Relaxed structures from a DFT study of P substituting for Si at the Σ11 (113)[1-10] symmetric tilt grain boundary in fluorite CoSi2

They can include metastable forms and reference structures, such as a clean host or a free molecule. Learned potentials proposed many of the starting structures, and made any amorphous part.

A periodic cell (Co60PSi119), relaxed in r2SCAN with the first 26 atoms held:
180
Lattice="9.3966 6.233 0 -5.638 6.233 0 0 0 24.167" pbc="T T T"
Si -1.751 3.025 0.036
Si 1.753 2.995 0.038
Si 3.632 9.229 0.038
Si 0.128 9.258 0.036
Si -3.774 4.719 1.103
Si 3.744 4.719 1.103
Si 0.012 4.784 1.135
Si 1.891 11.017 1.135
Si -1.89 6.442 1.382
Si 5.627 6.442 1.382
Si 0.009 0.153 1.489
Si 1.889 6.386 1.489
Si 1.903 6.186 22.574
Si 3.783 12.419 22.574
Si -1.891 6.326 22.694
Si 5.626 6.326 22.694
Co -0.003 2.228 22.853
Co 1.876 8.461 22.853
Si -3.765 4.527 23.04
Si 3.752 4.527 23.04
Si -0.001 4.692 23.037
Si 1.878 10.925 23.037
Co -3.831 6.83 24.094
Co 3.687 6.83 24.094
Co 0.06 6.886 24.142
Co 7.578 6.886 24.142
Co -1.873 4.111 2.033
Co 5.644 4.111 2.032
Co 1.87 4.047 2.056
Co 3.749 10.28 2.056
Si 1.883 1.767 2.29
Si -0.001 8.034 2.287
Si 3.761 8.001 2.289
Si 7.516 8.033 2.287
Si -0.012 3.493 3.293
Si 3.768 3.493 3.278
Si 1.866 9.727 3.292
Si 5.647 9.726 3.278
Co -0.003 1.215 3.484
Co -1.875 7.444 3.454
Co 1.876 7.448 3.484
Co 5.641 7.445 3.454
Si -1.878 5.202 4.057
Si 1.877 5.195 4.051
Si 5.638 5.201 4.056
Si 3.757 11.428 4.051
Si -3.753 6.884 4.727
Si -0.006 6.895 4.749
Si 3.763 6.884 4.726
Si 7.51 6.894 4.746
Co -3.757 4.632 5.255
Co -0.003 4.639 5.265
Co 3.758 4.633 5.256
Co 1.876 10.871 5.264
Si -0.002 2.331 5.557
Si -1.873 8.558 5.551
Si 1.872 8.565 5.557
Si 5.64 8.557 5.55
Si -1.883 4.067 6.447
Si 1.879 4.061 6.435
Si 5.634 4.065 6.446
Si 3.758 10.292 6.431
Co 1.884 1.751 6.734
Co 3.753 7.983 6.732
Co -0.003 8.002 6.771
Co 7.515 8.001 6.766
Si -3.765 5.74 7.252
Si 0.008 5.745 7.254
Si 3.748 5.74 7.252
Si 7.523 5.744 7.253
Si 0.004 1.196 7.952
Si -1.883 7.434 7.972
Si 1.879 7.434 7.966
Si 5.631 7.429 7.955
Co -1.88 5.195 8.514
Co 1.878 5.182 8.512
Co 5.633 5.191 8.507
Co 3.756 11.411 8.504
Si -1.886 2.899 8.742
Si 1.893 2.863 8.682
Si -0.008 9.136 8.749
Si 3.756 9.094 8.68
Si -3.677 4.602 9.696
Si -0.074 4.619 9.678
Si 3.837 4.606 9.704
Si 1.806 10.859 9.681
Co 0.03 2.338 9.997
Co -1.89 8.522 10.045
Co 5.612 8.517 10.011
Co 1.889 8.574 10.03
Si -0.027 0.066 10.482
Si 1.851 6.299 10.491
Si -1.864 6.156 10.613
Si 5.651 6.157 10.61
Co 1.873 4.025 10.768
Co 3.767 10.256 10.761
Si 1.875 1.549 10.953
Si 3.76 7.788 10.952
Si 0.004 7.951 10.999
Si 7.524 7.958 10.96
Co 7.597 5.665 12.009
Si 0.131 3.238 12.125
Si 3.559 3.243 12.122
Co -3.82 5.584 12.052
Co 0.069 5.637 12.05
Co 3.682 5.602 12.055
Si 5.506 9.448 12.119
Si 2.073 9.516 12.122
Si 1.881 1.443 13.216
P 0.023 7.708 13.168
Si 3.736 7.688 13.215
Si 7.535 7.76 13.191
Si -1.883 5.989 13.451
Si 5.646 6.037 13.462
Si 1.878 6.067 13.573
Si 3.751 12.321 13.573
Co 0.025 2.186 14.141
Co -1.832 8.331 14.081
Co 1.844 8.415 14.104
Co 5.622 8.359 14.116
Si -3.766 4.431 14.374
Si 3.776 4.423 14.366
Si -0.001 4.461 14.375
Si 1.868 10.704 14.367
Si -1.886 2.744 15.357
Si 1.918 2.737 15.362
Si -0.008 8.992 15.376
Si 3.747 8.974 15.365
Co -1.884 5.027 15.528
Co 5.634 5.03 15.535
Co 1.894 5.015 15.555
Co 3.751 11.249 15.56
Si 0.003 1.04 16.133
Si -1.875 7.265 16.132
Si 1.88 7.273 16.122
Si 5.636 7.272 16.139
Si -3.756 5.576 16.821
Si 0 5.586 16.8
Si 3.766 5.58 16.829
Si 7.51 5.592 16.807
Co 1.89 1.601 17.335
Co 0.002 7.84 17.33
Co 3.754 7.836 17.337
Co 7.517 7.842 17.334
Si -1.884 3.916 17.628
Si 1.887 3.906 17.634
Si 5.634 3.918 17.636
Si 3.761 10.141 17.636
Si 0.005 2.182 18.51
Si -1.874 8.41 18.524
Si 1.879 8.418 18.513
Si 5.638 8.41 18.522
Co -3.757 4.477 18.845
Co 0.001 4.494 18.805
Co 3.76 4.477 18.849
Co 1.88 10.729 18.811
Si -3.764 6.735 19.333
Si 0.008 6.737 19.331
Si 3.75 6.736 19.335
Si 7.525 6.74 19.333
Si -1.872 5.049 20.037
Si 1.874 5.05 20.035
Si 5.644 5.051 20.041
Si 3.755 11.284 20.035
Co 0.002 1.067 20.59
Co -1.876 7.286 20.588
Co 1.878 7.3 20.59
Co 5.64 7.288 20.589
Si 3.764 3.344 20.825
Si -0.007 3.383 20.757
Si 1.872 9.617 20.76
Si 5.644 9.579 20.823
Si 1.952 1.623 21.763
Si -0.079 7.877 21.782
Si 3.83 7.856 21.763
Si 7.439 7.877 21.78
Co 1.85 3.907 22.081
Co -1.854 3.959 22.095
Co 5.662 3.959 22.096
Co 3.729 10.141 22.081

A periodic cell (Co60PSi119), relaxed in r2SCAN with the first 26 atoms held:
180
Lattice="9.3966 6.233 0 -5.638 6.233 0 0 0 24.167" pbc="T T T"
Si -1.751 3.025 0.036
Si 1.753 2.995 0.038
Si 3.632 9.229 0.038
Si 0.128 9.258 0.036
Si -3.774 4.719 1.103
Si 3.744 4.719 1.103
Si 0.012 4.784 1.135
Si 1.891 11.017 1.135
Si -1.89 6.442 1.382
Si 5.627 6.442 1.382
Si 0.009 0.153 1.489
Si 1.889 6.386 1.489
Si 1.903 6.186 22.574
Si 3.783 12.419 22.574
Si -1.891 6.326 22.694
Si 5.626 6.326 22.694
Co -0.003 2.228 22.853
Co 1.876 8.461 22.853
Si -3.765 4.527 23.04
Si 3.752 4.527 23.04
Si -0.001 4.692 23.037
Si 1.878 10.925 23.037
Co -3.831 6.83 24.094
Co 3.687 6.83 24.094
Co 0.06 6.886 24.142
Co 7.578 6.886 24.142
Co -1.873 4.109 2.033
Co 5.644 4.109 2.031
Co 1.87 4.045 2.055
Co 3.749 10.278 2.055
Si 1.883 1.766 2.291
Si -0.001 8.032 2.287
Si 3.761 8 2.29
Si 7.516 8.032 2.289
Si -0.012 3.491 3.293
Si 3.768 3.489 3.276
Si 1.867 9.723 3.291
Si 5.647 9.723 3.277
Co -0.001 1.212 3.485
Co -1.874 7.441 3.456
Co 1.876 7.445 3.485
Co 5.641 7.442 3.455
Si -1.877 5.196 4.058
Si 1.877 5.19 4.051
Si 5.638 5.199 4.054
Si 3.757 11.424 4.05
Si -3.752 6.879 4.729
Si -0.005 6.888 4.749
Si 3.763 6.879 4.728
Si 7.511 6.89 4.745
Co -3.758 4.626 5.256
Co -0.002 4.631 5.267
Co 3.759 4.627 5.253
Co 1.877 10.867 5.261
Si 0 2.324 5.559
Si -1.872 8.552 5.551
Si 1.874 8.56 5.556
Si 5.639 8.552 5.552
Si 1.881 4.05 6.435
Si -1.882 4.058 6.445
Si 5.635 4.06 6.439
Si 3.756 10.285 6.432
Co 1.887 1.741 6.738
Co 3.751 7.976 6.737
Co 0 7.992 6.772
Co 7.516 7.993 6.766
Si 3.752 5.731 7.249
Si -3.769 5.729 7.254
Si 0.01 5.732 7.258
Si 7.522 5.736 7.253
Si 0.005 1.184 7.951
Si -1.879 7.416 7.965
Si 1.881 7.418 7.964
Si 5.63 7.421 7.955
Co -1.883 5.182 8.514
Co 1.889 5.167 8.513
Co 5.634 5.185 8.508
Co 3.749 11.399 8.508
Si 1.911 2.846 8.688
Si -1.883 2.888 8.742
Si -0.002 9.138 8.729
Si 3.747 9.084 8.686
Si -3.688 4.584 9.687
Si -0.071 4.604 9.673
Si 3.851 4.579 9.711
Si 1.801 10.851 9.691
Co 0.041 2.325 9.995
Co 5.607 8.506 10.011
Co 1.864 8.56 10.04
Co -1.843 8.478 10.055
Si -0.022 0.056 10.486
Si 1.87 6.276 10.48
Si -1.886 6.102 10.629
Si 5.647 6.152 10.613
Co 1.885 4.007 10.763
Co 3.761 10.246 10.766
Si 1.892 1.537 10.953
Si 3.752 7.785 10.956
P 0.023 7.883 10.972
Si 7.527 7.949 10.956
Co 0.067 5.629 11.991
Co 7.597 5.66 12.013
Si 0.133 3.237 12.12
Si 3.554 3.244 12.14
Co -3.823 5.58 12.065
Co 3.683 5.597 12.059
Si 5.509 9.446 12.12
Si 2.08 9.517 12.145
Si 1.862 1.451 13.217
Si 3.749 7.689 13.219
Si 0.014 7.759 13.152
Si 7.533 7.763 13.187
Si -1.866 6.034 13.458
Si 5.65 6.035 13.464
Si 1.863 6.098 13.571
Si 3.747 12.329 13.581
Co 0.013 2.199 14.14
Co -1.873 8.372 14.086
Co 1.875 8.438 14.111
Co 5.63 8.363 14.117
Si -3.761 4.442 14.37
Si -0.002 4.475 14.369
Si 3.762 4.451 14.376
Si 1.873 10.716 14.386
Si -1.889 2.754 15.359
Si 1.898 2.753 15.37
Si -0.011 8.99 15.354
Si 3.764 8.985 15.372
Co -1.883 5.038 15.527
Co 5.632 5.037 15.54
Co 1.881 5.034 15.561
Co 3.76 11.262 15.571
Si 0.002 1.052 16.134
Si -1.878 7.283 16.123
Si 1.878 7.291 16.12
Si 5.636 7.279 16.142
Si -3.751 5.588 16.825
Si -0.006 5.6 16.802
Si 3.762 5.589 16.829
Si 7.511 5.6 16.811
Co 1.886 1.611 17.341
Co 3.756 7.843 17.343
Co -0.002 7.851 17.331
Co 7.517 7.851 17.337
Si -1.884 3.925 17.627
Si 1.884 3.917 17.635
Si 5.632 3.923 17.631
Si 3.763 10.149 17.64
Si 0.003 2.19 18.513
Si -1.875 8.416 18.524
Si 1.877 8.423 18.513
Si 5.639 8.416 18.526
Co -3.756 4.482 18.847
Co -0.001 4.502 18.806
Co 3.759 4.482 18.848
Co 1.879 10.733 18.81
Si -3.765 6.74 19.334
Si 0.007 6.745 19.33
Si 3.75 6.739 19.336
Si 7.524 6.744 19.333
Si -1.872 5.054 20.039
Si 1.874 5.054 20.034
Si 5.644 5.053 20.04
Si 3.755 11.287 20.035
Co 0.001 1.07 20.591
Co -1.876 7.29 20.59
Co 1.879 7.302 20.591
Co 5.64 7.29 20.59
Si 3.764 3.348 20.824
Si -0.007 3.387 20.758
Si 1.872 9.619 20.76
Si 5.644 9.581 20.824
Si 1.952 1.624 21.764
Si -0.08 7.879 21.783
Si 3.83 7.857 21.765
Si 7.438 7.879 21.783
Co 1.849 3.909 22.08
Co -1.854 3.96 22.095
Co 5.663 3.96 22.096
Co 3.729 10.142 22.08

A periodic cell (Co60PSi119), relaxed in r2SCAN with the first 26 atoms held:
180
Lattice="9.3966 6.233 0 -5.638 6.233 0 0 0 24.167" pbc="T T T"
Si -1.751 3.025 0.036
Si 1.753 2.995 0.038
Si 3.632 9.229 0.038
Si 0.128 9.258 0.036
Si -3.774 4.719 1.103
Si 3.744 4.719 1.103
Si 0.012 4.784 1.135
Si 1.891 11.017 1.135
Si -1.89 6.442 1.382
Si 5.627 6.442 1.382
Si 0.009 0.153 1.489
Si 1.889 6.386 1.489
Si 1.903 6.186 22.574
Si 3.783 12.419 22.574
Si -1.891 6.326 22.694
Si 5.626 6.326 22.694
Co -0.003 2.228 22.853
Co 1.876 8.461 22.853
Si -3.765 4.527 23.04
Si 3.752 4.527 23.04
Si -0.001 4.692 23.037
Si 1.878 10.925 23.037
Co -3.831 6.83 24.094
Co 3.687 6.83 24.094
Co 0.06 6.886 24.142
Co 7.578 6.886 24.142
Co -1.873 4.11 2.033
Co 5.645 4.11 2.033
Co 1.87 4.046 2.055
Co 3.749 10.279 2.056
Si 1.883 1.767 2.29
Si -0.001 8.033 2.287
Si 3.762 8 2.29
Si 7.517 8.033 2.287
Si -0.012 3.494 3.294
Si 3.768 3.491 3.278
Si 1.867 9.726 3.294
Si 5.648 9.725 3.279
Co -0.002 1.215 3.485
Co -1.874 7.443 3.455
Co 1.876 7.448 3.484
Co 5.644 7.443 3.455
Si -1.877 5.2 4.057
Si 1.877 5.193 4.051
Si 5.641 5.2 4.057
Si 3.758 11.426 4.051
Si -3.753 6.882 4.727
Si -0.006 6.894 4.749
Si 3.764 6.881 4.724
Si 7.512 6.894 4.75
Co -3.756 4.631 5.256
Co -0.003 4.638 5.268
Co 3.76 4.63 5.255
Co 1.878 10.871 5.267
Si -0.003 2.33 5.558
Si -1.874 8.556 5.55
Si 1.873 8.563 5.558
Si 5.647 8.556 5.551
Si -1.882 4.065 6.449
Si 1.88 4.058 6.434
Si 5.635 4.064 6.445
Si 3.76 10.292 6.436
Co 1.881 1.748 6.731
Co 3.759 7.981 6.727
Co -0.005 7.997 6.772
Co 7.521 7.998 6.774
Si 3.752 5.737 7.25
Si -3.764 5.737 7.253
Si 0.005 5.741 7.259
Si 7.528 5.741 7.26
Si 0.009 1.194 7.965
Si -1.888 7.428 7.97
Si 1.885 7.427 7.953
Si 5.631 7.425 7.957
Co -1.883 5.19 8.52
Co 1.88 5.177 8.513
Co 5.635 5.186 8.511
Co 3.765 11.412 8.518
Si -1.88 2.898 8.746
Si 1.886 2.864 8.681
Si -0.009 9.131 8.743
Si 3.768 9.093 8.678
Si -3.679 4.596 9.707
Si -0.067 4.625 9.683
Si 3.833 4.604 9.695
Si 1.812 10.857 9.684
Co 0.04 2.337 10.021
Co -1.915 8.523 10.033
Co 5.617 8.516 10.012
Co 1.908 8.571 9.997
Si -0.01 0.061 10.497
Si 1.859 6.297 10.491
Si -1.877 6.167 10.609
Si 5.65 6.154 10.609
Co 1.884 4.016 10.785
Co 3.764 10.245 10.775
Si 1.879 1.579 11.004
Si 3.761 7.792 10.955
Si 7.523 7.944 10.957
Si 0.01 7.956 10.957
Co 7.597 5.647 12.01
Co 0.063 5.659 12.002
Si 0.072 3.304 12.106
Si 3.69 3.274 12.105
Co -3.82 5.566 12.088
Co 3.711 5.605 12.058
Si 5.519 9.438 12.123
Si 2.002 9.482 12.122
P 1.858 1.408 13.19
Si 3.745 7.699 13.223
Si 7.545 7.748 13.185
Si -0.005 7.755 13.186
Si -1.864 6 13.45
Si 5.651 6.031 13.465
Si 1.866 6.095 13.57
Si 3.749 12.3 13.567
Co 0.058 2.182 14.102
Co -1.945 8.34 14.079
Co 1.874 8.426 14.138
Co 5.642 8.353 14.119
Si -3.755 4.425 14.375
Si 3.747 4.435 14.366
Si 0.013 4.462 14.376
Si 1.867 10.7 14.379
Si -1.866 2.744 15.347
Si -0.038 8.975 15.349
Si 1.89 2.766 15.388
Si 3.77 8.98 15.372
Co -1.876 5.026 15.522
Co 5.619 5.019 15.531
Co 1.884 5.034 15.568
Co 3.761 11.261 15.557
Si 0.006 1.045 16.123
Si -1.886 7.268 16.129
Si 1.879 7.285 16.134
Si 5.635 7.267 16.139
Si -3.749 5.58 16.824
Si -0.007 5.594 16.805
Si 3.763 5.585 16.833
Si 7.507 5.59 16.799
Co 1.881 1.607 17.339
Co -0.01 7.846 17.327
Co 3.761 7.841 17.346
Co 7.522 7.843 17.323
Si -1.884 3.916 17.626
Si 1.884 3.916 17.643
Si 5.629 3.918 17.631
Si 3.763 10.146 17.635
Si -0.001 2.186 18.511
Si -1.879 8.414 18.525
Si 1.874 8.419 18.51
Si 5.646 8.411 18.523
Co -3.756 4.478 18.845
Co -0.003 4.497 18.808
Co 1.878 10.73 18.805
Co 3.76 4.48 18.852
Si -3.767 6.735 19.334
Si 0.005 6.742 19.329
Si 3.75 6.738 19.338
Si 7.526 6.742 19.327
Si -1.874 5.05 20.039
Si 1.873 5.053 20.037
Si 5.645 5.052 20.04
Si 3.754 11.284 20.033
Co 0 1.068 20.589
Co -1.878 7.288 20.588
Co 1.877 7.302 20.59
Co 5.642 7.288 20.589
Si 3.764 3.346 20.826
Si -0.007 3.385 20.758
Si 1.872 9.618 20.758
Si 5.644 9.58 20.822
Si 1.95 1.623 21.764
Si -0.08 7.878 21.782
Si 3.83 7.857 21.761
Si 7.439 7.878 21.782
Co 1.849 3.908 22.081
Co -1.854 3.959 22.095
Co 5.663 3.959 22.096
Co 3.729 10.141 22.08

A slab (Co60PSi119, net moment 1.2 μB), relaxed in r2SCAN with the first 26 atoms held:
180
Lattice="9.3966 6.233 0 -5.638 6.233 0 0 0 36.9" pbc="T T F"
Si 1.898 6.158 16.86
Si 3.777 12.391 16.86
Si -1.894 6.297 16.988
Si 5.623 6.297 16.988
Co -0.006 2.196 17.152
Co 1.874 8.429 17.152
Si -3.769 4.502 17.34
Si 3.748 4.502 17.34
Si -0.004 4.662 17.339
Si 1.875 10.895 17.339
Co -3.834 6.801 18.39
Co 3.683 6.801 18.39
Co 0.057 6.857 18.439
Co 7.574 6.857 18.439
Si -1.757 2.994 18.504
Si 1.75 2.966 18.503
Si 0.123 9.226 18.504
Si 3.63 9.199 18.503
Si -3.775 4.689 19.567
Si 3.742 4.689 19.567
Si 0.009 4.753 19.599
Si 1.889 10.986 19.599
Si -1.894 6.41 19.857
Si 5.624 6.41 19.857
Si 0.006 0.122 19.954
Si 1.886 6.355 19.954
Si -0.083 3.312 6.484
P 1.862 9.472 6.531
Co 0.025 5.603 6.829
Co 7.595 5.486 6.875
Si 1.754 1.77 7.249
Si 7.614 7.839 7.212
Si 0.136 7.921 7.218
Si 3.605 7.978 7.267
Si 1.915 6.217 7.938
Si -1.804 6.123 7.977
Si 5.779 6.145 7.989
Si -5.587 6.206 7.986
Co -1.9 8.369 8.219
Co 5.593 8.364 8.24
Co -0.011 2.21 8.578
Co 1.868 8.468 8.614
Si -3.784 4.387 8.688
Si 3.738 4.378 8.682
Si 0.018 4.463 8.759
Si 1.91 10.682 8.828
Si -1.963 2.718 9.577
Si 1.931 2.734 9.611
Si -0.086 8.949 9.597
Si 3.813 8.964 9.639
Co -1.922 4.998 9.911
Co 1.917 5.007 9.927
Co 5.591 5.001 9.903
Co 3.799 11.234 9.964
Si -1.893 7.276 10.322
Si 5.619 7.279 10.337
Si -0.006 1.001 10.449
Si 1.873 7.24 10.451
Si -0.014 5.569 11.11
Si 7.501 5.575 11.132
Si -3.745 5.572 11.18
Si 3.763 5.573 11.169
Co 1.902 1.597 11.606
Co -0.043 7.812 11.604
Co 3.781 7.82 11.627
Co 7.479 7.82 11.595
Si -1.896 3.872 11.955
Si 1.889 3.884 11.956
Si 5.621 3.869 11.957
Si 3.77 10.105 11.977
Si -0.011 2.162 12.789
Si -1.885 8.395 12.834
Si 1.864 8.39 12.795
Si 5.637 8.397 12.837
Co -0.006 4.468 13.107
Co 1.87 10.698 13.115
Co -3.759 4.453 13.181
Co 3.758 4.452 13.172
Si -3.766 6.717 13.615
Si -0.001 6.715 13.617
Si 3.751 6.712 13.626
Si 7.517 6.716 13.612
Si -1.874 5.025 14.345
Si 1.865 5.027 14.334
Si 5.64 5.024 14.347
Si 3.743 11.26 14.34
Co -0.006 1.049 14.872
Co -1.881 7.262 14.887
Co 1.872 7.28 14.877
Co 5.639 7.26 14.887
Si 3.762 3.315 15.134
Si -0.011 3.357 15.057
Si 5.642 9.547 15.137
Si 1.868 9.589 15.061
Si 1.945 1.595 16.057
Si -0.082 7.85 16.076
Si 3.825 7.828 16.058
Si 7.437 7.85 16.075
Co -1.855 3.929 16.399
Co 1.845 3.881 16.378
Co 5.66 3.928 16.399
Co 3.724 10.113 16.381
Co 1.869 4.016 20.517
Co -1.876 4.078 20.499
Co 5.641 4.079 20.499
Co 3.748 10.249 20.518
Si 1.878 1.738 20.76
Si -0.006 8 20.758
Si 3.758 7.971 20.76
Si 7.512 8 20.758
Si -0.013 3.453 21.745
Si 3.764 3.459 21.744
Si 1.866 9.686 21.745
Si 5.644 9.692 21.745
Co -0.004 1.18 21.95
Co -1.881 7.415 21.93
Co 1.876 7.413 21.95
Co 5.636 7.415 21.93
Si -1.888 5.171 22.52
Si 1.877 5.164 22.509
Si 5.63 5.171 22.52
Si 3.756 11.397 22.509
Si -3.757 6.849 23.203
Si 3.76 6.849 23.203
Si -0.006 6.862 23.221
Si 7.511 6.861 23.221
Co -3.765 4.593 23.724
Co -0.001 4.602 23.704
Co 3.752 4.593 23.724
Co 1.878 10.835 23.704
Si -0.01 2.302 24.013
Si -1.891 8.521 24.03
Si 1.869 8.535 24.013
Si 5.626 8.521 24.03
Si -1.874 4.028 24.89
Si 1.869 4.01 24.887
Si 5.643 4.028 24.89
Si 3.748 10.243 24.887
Co 1.844 1.705 25.224
Co 3.723 7.938 25.224
Co 0.012 7.976 25.238
Co 7.529 7.976 25.238
Si -3.77 5.705 25.711
Si 0.033 5.729 25.675
Si 3.747 5.705 25.711
Si 7.55 5.729 25.675
Si -1.886 7.408 26.418
Si 5.631 7.408 26.418
Si -0.024 1.167 26.505
Si 1.855 7.4 26.505
Co 1.842 5.126 26.946
Co -1.815 5.177 26.904
Co 5.702 5.177 26.904
Co 3.721 11.359 26.947
Si 1.808 2.824 27.175
Si -1.876 2.875 27.232
Si 0.004 9.108 27.232
Si 3.688 9.057 27.176
Si -3.681 4.613 28.012
Si 3.836 4.613 28.012
Si -0.068 4.551 28.167
Si 1.812 10.784 28.167
Co -1.944 8.599 28.337
Co 5.573 8.599 28.337
Co -0.043 2.299 28.575
Co 1.837 8.532 28.575
Si 0.01 0.061 28.933
Si -1.862 6.331 28.938
Si 1.89 6.294 28.933
Si 5.655 6.331 28.938
Co 1.912 3.968 29.229
Co 3.792 10.201 29.229
Si -0.124 8.047 29.569
Si 7.393 8.047 29.569
Si 1.911 1.695 29.65
Si 3.79 7.928 29.65
Co -3.762 5.688 29.964
Co 3.756 5.688 29.964
Si 3.923 3.505 30.415
Si 5.802 9.738 30.415

A slab (Co60PSi119, net moment 1.4 μB), relaxed in r2SCAN with the first 26 atoms held:
180
Lattice="9.3966 6.233 0 -5.638 6.233 0 0 0 36.9" pbc="T T F"
Si 1.898 6.158 16.86
Si 3.777 12.391 16.86
Si -1.894 6.297 16.988
Si 5.623 6.297 16.988
Co -0.006 2.196 17.152
Co 1.874 8.429 17.152
Si -3.769 4.502 17.34
Si 3.748 4.502 17.34
Si -0.004 4.662 17.339
Si 1.875 10.895 17.339
Co -3.834 6.801 18.39
Co 3.683 6.801 18.39
Co 0.057 6.857 18.439
Co 7.574 6.857 18.439
Si -1.757 2.994 18.504
Si 1.75 2.966 18.503
Si 0.123 9.226 18.504
Si 3.63 9.199 18.503
Si -3.775 4.689 19.567
Si 3.742 4.689 19.567
Si 0.009 4.753 19.599
Si 1.889 10.986 19.599
Si -1.894 6.41 19.857
Si 5.624 6.41 19.857
Si 0.006 0.122 19.954
Si 1.886 6.355 19.954
Si -0.046 3.308 6.502
Si 1.834 9.541 6.502
Co 0.043 5.592 6.836
Co 7.561 5.592 6.836
Si 0.108 7.9 7.226
Si 7.625 7.9 7.226
Si 1.734 1.738 7.258
Si 3.613 7.972 7.258
Si -1.783 6.137 7.972
Si 5.734 6.137 7.973
Si -5.604 6.227 7.971
Si 1.913 6.227 7.971
Co -1.922 8.365 8.243
Co 5.595 8.365 8.243
Co -0.018 2.237 8.614
Co 1.861 8.47 8.614
Si -3.781 4.382 8.698
Si 3.736 4.382 8.698
Si 0.026 4.477 8.771
Si 1.905 10.71 8.771
Si -1.976 2.722 9.588
Si 1.93 2.734 9.623
Si -0.096 8.956 9.588
Si 3.809 8.967 9.623
Co -1.923 5.003 9.905
Co 1.917 5.003 9.946
Co 5.594 5.003 9.905
Co 3.797 11.236 9.946
Si -1.897 7.276 10.334
Si 5.621 7.275 10.334
Si -0.006 0.995 10.457
Si 1.873 7.229 10.457
Si -0.017 5.571 11.12
Si 7.501 5.571 11.12
Si -3.75 5.572 11.176
Si 3.767 5.572 11.176
Co 1.9 1.593 11.616
Co -0.039 7.818 11.598
Co 3.779 7.826 11.616
Co 7.478 7.818 11.598
Si -1.896 3.873 11.955
Si 1.89 3.88 11.966
Si 5.621 3.873 11.955
Si 3.769 10.113 11.966
Si -0.014 2.16 12.794
Si -1.883 8.397 12.834
Si 1.866 8.393 12.794
Si 5.634 8.397 12.834
Co -0.008 4.466 13.11
Co 1.871 10.7 13.11
Co -3.758 4.452 13.177
Co 3.759 4.452 13.177
Si -3.767 6.714 13.621
Si 0 6.715 13.613
Si 3.75 6.714 13.621
Si 7.517 6.715 13.613
Si -1.875 5.024 14.346
Si 1.865 5.026 14.338
Si 5.642 5.024 14.346
Si 3.744 11.259 14.338
Co -0.007 1.048 14.874
Co -1.88 7.261 14.885
Co 1.872 7.281 14.874
Co 5.637 7.261 14.885
Si 3.762 3.315 15.136
Si -0.011 3.357 15.059
Si 5.642 9.548 15.136
Si 1.869 9.59 15.059
Si 1.945 1.595 16.057
Si 3.825 7.828 16.057
Si -0.081 7.85 16.075
Si 7.436 7.85 16.075
Co -1.856 3.929 16.399
Co 1.845 3.88 16.38
Co 5.661 3.929 16.399
Co 3.724 10.113 16.381
Co 1.869 4.015 20.518
Co -1.876 4.08 20.5
Co 5.641 4.078 20.498
Co 3.749 10.249 20.518
Si 1.879 1.737 20.759
Si -0.006 7.999 20.758
Si 3.757 7.97 20.759
Si 7.511 8 20.759
Si -0.013 3.453 21.747
Si 3.765 3.456 21.743
Si 1.866 9.685 21.744
Si 5.644 9.693 21.745
Co -0.003 1.18 21.949
Co -1.882 7.413 21.929
Co 1.874 7.412 21.95
Co 5.635 7.415 21.931
Si -1.887 5.171 22.526
Si 1.876 5.163 22.51
Si 5.629 5.171 22.518
Si 3.757 11.397 22.511
Si -3.757 6.849 23.205
Si 3.758 6.846 23.201
Si -0.008 6.861 23.222
Si 7.51 6.861 23.22
Co -3.764 4.593 23.728
Co 0.001 4.601 23.707
Co 3.751 4.59 23.721
Co 1.877 10.834 23.701
Si -0.007 2.3 24.014
Si -1.893 8.518 24.03
Si 1.864 8.534 24.013
Si 5.624 8.521 24.029
Si -1.872 4.03 24.896
Si 1.869 4.005 24.889
Si 5.643 4.022 24.886
Si 3.745 10.239 24.884
Co 1.846 1.703 25.228
Co 3.719 7.934 25.223
Co 0.005 7.971 25.241
Co 7.529 7.978 25.236
Si -3.768 5.706 25.717
Si 0.036 5.723 25.684
Si 3.747 5.703 25.703
Si 7.55 5.727 25.673
Si -1.889 7.421 26.442
Si 5.632 7.403 26.41
Si -0.027 1.162 26.502
Si 1.851 7.395 26.503
Co -1.812 5.188 26.913
Co 5.701 5.172 26.898
Co 3.722 11.351 26.944
Co 1.851 5.115 26.954
Si 1.805 2.816 27.182
Si -1.881 2.881 27.23
Si -0.003 9.107 27.227
Si 3.677 9.051 27.174
Si -3.68 4.609 28.011
Si 3.843 4.603 27.995
Si -0.064 4.546 28.174
Si 1.814 10.78 28.156
Co 5.564 8.596 28.325
Co -1.953 8.61 28.382
Co -0.053 2.294 28.566
Co 1.827 8.526 28.573
Si -0.002 0.049 28.935
Si 1.951 6.294 28.921
Si 5.679 6.34 28.914
Si -1.855 6.317 28.967
Co 3.792 10.188 29.229
Co 1.919 3.958 29.27
Si 1.873 1.655 29.61
Si 3.783 7.911 29.645
Si 7.386 8.049 29.567
Si -0.119 8.072 29.56
Co 3.818 5.646 29.956
Co -3.767 5.668 29.966
P 3.928 3.531 30.396
Si 5.793 9.72 30.418
